Relaxed surfaces of Y2Sc3Rh2 (C2/c)

Miller indices refer to the conventional cell with roughly a = 15.2 Å, b = 6.2 Å, c = 6.9 Å, beta = 97.0°. A slab's termination, or an adsorbate's site, needn't be the most stable one. Unless it was free, the lattice is the bulk crystal's, which may come from another functional.

A (100) slab (8 Rh, 12 Sc and 8 Y atoms), relaxed in r2SCAN:
28
Lattice="6.1728 0 0 0 6.935 0 0 0 29.386" pbc="T T F"
Sc 2.607 3.173 7.794
Sc 3.566 6.641 7.794
Rh 2.115 1.217 9.283
Rh 4.058 4.685 9.283
Y 5.492 2.19 9.357
Y 0.681 5.658 9.357
Sc 2.593 3.256 10.968
Sc 3.58 6.723 10.968
Y 0.764 0.777 12.366
Y 5.408 4.244 12.366
Rh 4.263 1.779 12.665
Rh 1.91 5.246 12.665
Sc 2.591 3.262 14.231
Sc 3.582 6.729 14.231
Sc 5.677 2.22 15.155
Sc 0.496 5.687 15.155
Rh 4.996 0.235 16.721
Rh 1.177 3.703 16.721
Y 2.322 1.237 17.02
Y 3.851 4.705 17.02
Sc 5.679 2.226 18.418
Sc 0.493 5.693 18.418
Y 2.406 3.291 20.029
Y 3.767 6.759 20.029
Rh 0.971 0.797 20.103
Rh 5.201 4.265 20.103
Sc 5.693 2.308 21.592
Sc 0.479 5.776 21.592

A (100) slab (16 Rh, 24 Sc and 16 Y atoms), relaxed in r2SCAN:
56
Lattice="6.935 0 0 0 12.3455 0 0 0 30.3639" pbc="T T F"
Sc 1.781 8.882 7.876
Sc 5.249 9.637 7.876
Y 6.214 0.993 9.015
Y 2.747 5.179 9.015
Y 6.259 6.818 9.199
Y 2.792 11.7 9.199
Rh 3.701 7.993 9.382
Rh 0.234 10.526 9.382
Rh 3.776 1.972 9.612
Rh 0.309 4.201 9.612
Sc 1.71 8.793 10.945
Sc 5.177 9.725 10.945
Sc 1.749 2.537 10.992
Sc 5.216 3.636 10.992
Sc 4.233 0.556 11.878
Sc 0.765 5.616 11.878
Sc 4.153 6.666 11.858
Sc 0.686 11.852 11.858
Rh 2.221 1.18 13.528
Rh 5.689 4.993 13.528
Rh 2.225 7.366 13.519
Rh 5.692 11.152 13.519
Y 6.683 2.301 13.721
Y 3.216 3.872 13.721
Y 6.663 8.448 13.674
Y 3.196 10.07 13.674
Sc 4.217 0.469 15.182
Sc 0.75 5.704 15.182
Sc 4.217 6.651 15.182
Sc 0.75 11.867 15.182
Y 1.751 2.301 16.643
Y 5.218 3.872 16.643
Y 1.771 8.448 16.69
Y 5.238 10.07 16.69
Rh 6.213 1.18 16.835
Rh 2.745 4.993 16.835
Rh 6.209 7.366 16.845
Rh 2.742 11.152 16.845
Sc 4.202 0.556 18.486
Sc 0.734 5.616 18.486
Sc 4.281 6.666 18.506
Sc 0.813 11.852 18.506
Sc 6.685 2.537 19.372
Sc 3.218 3.636 19.372
Sc 6.724 8.793 19.419
Sc 3.257 9.725 19.419
Rh 4.658 1.972 20.752
Rh 1.19 4.201 20.752
Rh 4.733 7.993 20.982
Rh 1.265 10.526 20.982
Y 2.175 6.818 21.165
Y 5.642 11.7 21.165
Y 2.22 0.993 21.349
Y 5.688 5.179 21.349
Sc 6.653 8.882 22.488
Sc 3.185 9.637 22.488

A (110) slab (8 Rh, 12 Sc and 8 Y atoms), relaxed in r2SCAN:
28
Lattice="6.935 0 0 -0.9842 8.1398 0 0 0 26.4167" pbc="T T F"
Y -0.315 4.127 7.956
Sc 4.012 1.83 8.698
Rh 2.117 3.532 9.032
Y 1.934 6.618 8.958
Sc 0.824 1.158 9.46
Rh -0.597 6.456 9.8
Sc 4.276 4.739 10.12
Rh 5.791 2.537 10.374
Sc 0.763 4.394 11.022
Sc 4.32 7.79 11.07
Y 3.196 2.269 11.9
Rh 2.837 5.818 12.129
Sc 0.741 7.399 12.079
Y 6.619 1.767 13.176
Y 5.282 5.15 13.241
Rh 2.13 1.1 14.288
Sc 3.242 7.659 14.338
Y 1.77 4.648 14.516
Sc -0.338 7.267 15.347
Sc 4.203 2.523 15.394
Rh 6.11 4.38 16.043
Sc 0.691 2.179 16.297
Rh 5.563 0.461 16.617
Sc 4.143 5.76 16.957
Rh 2.849 3.385 17.385
Y 3.032 0.3 17.459
Sc 0.954 5.087 17.718
Y 5.282 2.79 18.461

A (111) slab (12 Rh, 18 Sc and 12 Y atoms), relaxed in r2SCAN:
42
Lattice="8.1991 0 0 -1.4912 9.1637 0 0 0 27.2943" pbc="T T F"
Y 4.513 3.516 7.718
Sc 1.135 1.355 7.906
Sc 5.156 6.778 8.121
Y 4.438 0.012 8.89
Rh 6.168 9.128 8.976
Rh 6.602 5.068 9.278
Sc -0.084 7.284 9.321
Sc 1.313 4.375 9.424
Rh 2.985 2.312 9.542
Rh 2.869 6.549 9.496
Y 6.838 2.453 10.112
Sc 4.295 4.681 10.695
Sc 1.308 0.84 11.084
Y 5.275 7.918 11.211
Sc 4.259 1.561 12.003
Sc 7.313 5.23 11.978
Y 1.878 7.324 12.05
Y 1.856 3.638 12.933
Rh 5.415 3.76 12.997
Sc 7.204 1.749 13.431
Rh 2.263 0.868 13.636
Rh 4.008 8.868 13.658
Sc -0.933 7.987 13.863
Rh 0.856 5.976 14.298
Y 4.415 6.098 14.361
Y 4.394 2.412 15.244
Sc 7.158 4.506 15.317
Sc 2.012 8.175 15.291
Y 0.996 1.818 16.083
Sc 4.963 8.896 16.21
Sc 1.977 5.055 16.599
Y -0.567 7.283 17.182
Rh 3.402 3.187 17.799
Rh 3.286 7.424 17.752
Sc 4.958 5.361 17.871
Sc 6.355 2.452 17.973
Rh -0.331 4.668 18.016
Rh 0.103 0.608 18.318
Y 3.324 0.56 18.405
Sc 1.115 2.958 19.173
Sc 5.137 8.381 19.388
Y 1.758 6.22 19.576

A (20-1) slab (8 Rh, 12 Sc and 8 Y atoms), relaxed in r2SCAN:
28
Lattice="6.1728 0 0 3.0864 9.5991 0 0 0 24.8765" pbc="T T F"
Sc 0.725 0.515 7.82
Rh 8.273 8.183 8.019
Y 5.501 3.605 8.362
Sc 2.508 5.358 8.371
Y 5.463 7.255 8.517
Rh 1.929 2.81 8.842
Sc 3.763 0.618 9.098
Rh 4.266 5.686 10.37
Sc 2.58 7.911 10.389
Y 0.784 1.421 10.977
Sc 3.515 3.218 11.016
Y 6.937 5.032 11.222
Rh 4.205 0.717 11.65
Sc 5.678 8.118 11.856
Sc 3.581 5.78 13.02
Rh 1.967 3.582 13.226
Y 8.495 8.866 13.655
Sc 2.658 1.081 13.86
Y 5.388 2.878 13.899
Sc 6.679 5.988 14.488
Rh 4.993 8.212 14.506
Sc 2.41 3.681 15.778
Rh 4.244 1.489 16.034
Y 3.796 6.644 16.359
Y 0.672 0.694 16.514
Sc 6.751 8.54 16.505
Rh 7.159 5.715 16.857
Sc 5.448 3.784 17.057
